Relaxed surfaces of CNb2I2 (P-3m1)

Miller indices refer to the conventional cell with roughly a = 3.5 Å, c = 9.7 Å. A slab's termination, or an adsorbate's site, needn't be the most stable one. Unless it was free, the lattice is the bulk crystal's, which may come from another functional.

A (0001) slab (2 C, 4 I and 4 Nb atoms), relaxed in r2SCAN+D4:
10
Lattice="3.5793 0 0 -1.7897 3.0998 0 0 0 30.62" pbc="T T F"
I 0 2.067 7.39
Nb 1.79 1.033 9.498
C 0 0 10.443
Nb 0 2.067 11.388
I 1.79 1.033 13.496
I 0 2.067 17.124
Nb 1.79 1.033 19.232
C 0 0 20.177
Nb 0 2.067 21.122
I 1.79 1.033 23.23
